Relaxed point defects in BeHgZn2Te4 (I-42m)

Each is one defect in a periodic cell, named by the atoms that it adds and removes. Nearby atoms may have rearranged, and its site needn't be the most stable one. Unless it was free, the lattice is the bulk crystal's, which may come from another functional.

One interstitial H atom (Be6HHg6Te24Zn12, charge +1), loosely relaxed in r2SCAN+rVV10:
49
Lattice="3.0548 -9.1645 -5.9784 3.0548 9.1645 -5.9784 9.1645 -3.0548 5.9784" pbc="T T T"
Zn 6.109 -3.041 -8.954
Zn 9.238 -0.076 -8.865
Zn 6.036 3.124 -8.845
Te 4.381 -4.407 -7.472
Te 7.778 -1.698 -7.412
Te 4.409 1.667 -7.41
Hg 6.528 -5.705 -6.358
Be 9.166 3.047 -5.958
Be 3.052 -3.039 -5.931
Be 9.197 -3.03 -5.93
Hg 6.119 0.013 -5.902
Hg 12.224 0.006 -5.918
Be 3.044 3.058 -5.947
Hg 6.1 6.099 -5.922
H 5.258 -6.94 -5.188
Te 13.869 -4.444 -4.453
Te 7.821 1.683 -4.454
Te 7.859 -4.362 -4.373
Te 4.418 -1.674 -4.445
Te 10.551 -1.664 -4.436
Te 4.419 4.418 -4.443
Te 4.25 -7.963 -4.289
Zn 3.011 -0.007 -2.971
Zn 6.149 3.067 -2.989
Zn 12.211 3.055 -2.967
Zn 9.155 6.094 -2.958
Zn 9.195 -6.136 -2.933
Zn 12.206 -3.058 -2.947
Zn 6.081 -3.023 -2.935
Zn 9.166 -0.003 -2.939
Te 10.822 -10.853 -1.463
Te 7.488 -7.481 -1.46
Te 4.743 -4.734 -1.455
Te 1.366 -1.387 -1.46
Te 4.772 1.331 -1.513
Te 10.857 1.37 -1.469
Te 10.846 -4.734 -1.446
Te 7.486 -1.371 -1.446
Te 7.476 4.741 -1.449
Be 6.124 -0.006 0.044
Hg 9.149 3.021 0.003
Be 12.148 6.043 -0.023
Hg 9.158 -3.062 0.07
Te 10.854 -7.471 1.524
Te 7.47 -4.746 1.528
Te 4.747 -1.38 1.514
Te 10.844 -1.364 1.524
Te 7.482 1.365 1.533
Zn 9.145 -0.043 3.012

One interstitial H atom (Be6HHg6Te24Zn12, charge -1), relaxed in r2SCAN+rVV10:
49
Lattice="3.0548 -9.1645 -5.9784 3.0548 9.1645 -5.9784 9.1645 -3.0548 5.9784" pbc="T T T"
Zn 6.178 -3.136 -8.967
Te 4.456 -4.478 -7.502
Te 7.827 -1.712 -7.49
Te 4.463 1.654 -7.454
Hg 6.154 -6.157 -6.02
Be 9.197 -3.078 -6.005
Hg 6.145 -0.022 -5.968
Be 3.087 3.024 -5.988
Be 14.548 -2.355 -5.279
Te 4.524 -7.816 -4.467
Te 13.923 -4.557 -4.469
Te 7.832 -4.457 -4.524
Te 4.466 -1.745 -4.53
Te 10.563 -1.695 -4.53
H 13.745 -1.58 -4.497
Te 7.85 1.66 -4.5
Te 4.49 4.401 -4.525
Zn 12.31 -3.054 -3.064
Zn 6.176 -9.228 -3.009
Zn 3.089 -6.167 -3.025
Zn 9.227 -6.119 -3.027
Zn 6.139 -3.104 -3.013
Zn 3.05 -0.129 -3.005
Zn 9.207 -0.046 -3.006
Zn 6.134 3.01 -3.021
Te 10.825 -10.84 -1.558
Te 7.463 -7.435 -1.572
Te 4.737 -4.733 -1.501
Te 10.876 -4.738 -1.524
Te 7.515 -1.414 -1.516
Te 1.31 -1.306 -1.5
Te 4.759 1.313 -1.55
Te 10.916 1.332 -1.55
Te 7.502 4.698 -1.519
Hg 3.001 -2.987 -0.153
Hg 9.138 -9.121 -0.104
Be 12.236 -6.147 -0.053
Hg 9.211 2.993 -0.069
Be 6.117 -6.1 -0.038
Hg 9.19 -3.102 0.021
Be 6.128 -0.041 -0.039
Te 10.889 -7.523 1.437
Te 4.765 -1.425 1.444
Te 7.511 1.336 1.447
Te 7.511 -4.795 1.495
Te 10.895 -1.41 1.478
Zn 9.192 -0.042 2.947
Zn 9.304 -6.108 2.977
Zn 6.127 -3.096 2.954

One interstitial H atom (Be12HHg12Te48Zn24, atomic moments summing to 0.6 μB), loosely relaxed in r2SCAN+rVV10:
97
Lattice="-9.1645 -9.1645 -5.9784 9.1645 -9.1645 -5.9784 6.1097 -6.1097 11.9569" pbc="T T T"
Te 1.087 -17.229 -10.184
Zn -0.084 -15.235 -8.885
Te -4.423 -13.897 -7.468
Te 1.698 -13.913 -7.487
Be 3.041 -15.295 -5.982
Hg 6.045 -12.288 -6.002
Hg 0.011 -12.23 -5.99
Be 3.055 -9.16 -5.976
Be 9.081 -9.239 -5.978
Te 4.421 -20.011 -4.478
Te 1.672 -16.65 -4.491
Te -1.69 -13.898 -4.484
Te 4.387 -13.938 -4.471
Te 7.721 -10.609 -4.497
Te -4.423 -10.526 -4.507
Te 1.689 -10.537 -4.49
Te -1.68 -7.799 -4.492
Te 4.422 -7.801 -4.477
Zn 3.046 -18.324 -2.99
Zn -0.004 -15.265 -2.993
Zn 6.109 -15.278 -2.993
Zn -3.058 -12.204 -2.995
Zn 3.053 -12.215 -2.988
Zn 9.164 -12.229 -2.993
Zn 0.009 -9.163 -2.993
Zn 6.102 -9.175 -2.984
Zn -3.034 -6.111 -2.995
Zn 3.065 -6.102 -2.987
Zn -6.075 -9.232 -2.933
Te 4.744 -23.061 -1.48
Te -1.356 -16.953 -1.496
Te 4.725 -16.949 -1.494
Te -4.729 -13.573 -1.491
Te 1.36 -13.576 -1.497
Te 7.48 -13.595 -1.497
Te 4.735 -10.853 -1.488
Te 10.846 -10.898 -1.457
Te -1.368 -10.84 -1.499
Te -4.741 -7.473 -1.507
Te 1.374 -7.471 -1.501
Te -1.354 -4.731 -1.504
Te 7.426 -7.49 -1.444
Be 0.003 -18.328 0.002
Be 6.103 -18.309 -0.005
Hg 3.035 -15.266 -0.004
Hg 9.162 -15.274 0
Hg -3.008 -15.231 -0.009
Be 0.008 -12.197 -0.001
Be 6.12 -12.221 -0.008
Be 12.223 -12.242 0.03
Hg -3.056 -9.163 -0.002
Hg 3.059 -9.15 -0.004
Hg 9.157 -9.18 -0.002
Be 0.007 -6.095 -0.013
Be 6.08 -6.102 0.032
Hg 3.047 -3.055 -0.007
Te 4.74 -19.697 1.489
Te 1.359 -16.959 1.498
Te 7.475 -16.962 1.495
Te -1.349 -13.556 1.502
Te 4.761 -13.595 1.471
Te 10.851 -13.603 1.512
Te 7.479 -10.861 1.5
Te 1.377 -10.83 1.49
Te -1.369 -7.454 1.471
Te 4.732 -7.476 1.513
Te 1.373 -4.739 1.492
Zn 3.098 -12.196 2.947
Zn 3.049 -18.326 2.984
Zn 9.17 -18.316 2.984
Zn 0 -15.257 2.99
Zn 6.113 -15.272 2.991
Zn 12.232 -15.273 3.001
Zn -3.053 -12.208 2.994
Zn 9.169 -12.222 2.995
Zn 6.128 -9.157 2.989
Zn 0.011 -9.122 2.965
Zn 3.061 -6.09 3.001
Te 1.77 -13.929 4.412
Te -1.711 -10.46 4.431
Te 4.437 -16.657 4.48
Te -1.682 -16.625 4.499
Te 10.532 -16.636 4.488
Te 7.794 -13.901 4.488
Te 4.438 -10.513 4.481
Te 10.532 -10.533 4.487
Te 1.699 -7.777 4.486
Hg 0.234 -11.999 5.799
Be 3.078 -15.274 5.963
Hg 6.106 -12.211 5.973
Hg 12.206 -12.224 5.979
Be 3.118 -9.099 5.982
H -0.848 -13.059 6.8
Te 7.801 -10.532 7.472
Te 1.798 -10.426 7.517
Te 4.478 -7.744 7.471
Zn 6.13 -9.152 8.969
